Relaxed surfaces of CoSbTe (Pmn21)

Miller indices refer to the conventional cell with roughly a = 3.8 Å, b = 5.2 Å, c = 6.2 Å. A slab's termination, or an adsorbate's site, needn't be the most stable one. Unless it was free, the lattice is the bulk crystal's, which may come from another functional.

A (110) slab (10 Co, 10 Sb and 10 Te atoms), relaxed in r2SCAN:
30
Lattice="6.2167 0 0 0 6.5057 0 0 0 28.1029" pbc="T T F"
Sb 5.303 1.313 7.3
Te 3.992 4.459 7.262
Co 3.203 0.198 8.054
Co 6.167 3.496 8.063
Te 0.87 5.83 8.393
Sb 2.244 2.53 8.506
Te 3.982 0.103 10.328
Sb 5.314 3.374 10.315
Co 0.018 5.653 10.936
Co 3.109 2.386 10.995
Te 0.85 1.467 11.619
Sb 2.243 4.689 11.636
Sb 5.354 5.603 13.339
Te 3.956 2.308 13.401
Co 0.014 1.39 14.047
Co 3.122 4.64 14.055
Te 0.847 3.722 14.702
Sb 2.245 0.428 14.763
Sb 5.351 1.341 16.467
Te 3.958 4.563 16.484
Co 0.001 3.644 17.108
Co 3.126 0.377 17.167
Sb 2.206 2.656 17.788
Te 0.874 5.927 17.775
Sb 5.353 3.5 19.597
Te 3.978 0.2 19.709
Co 3.058 2.534 20.04
Co 0.095 5.832 20.049
Te 0.883 1.571 20.841
Sb 2.194 4.718 20.803
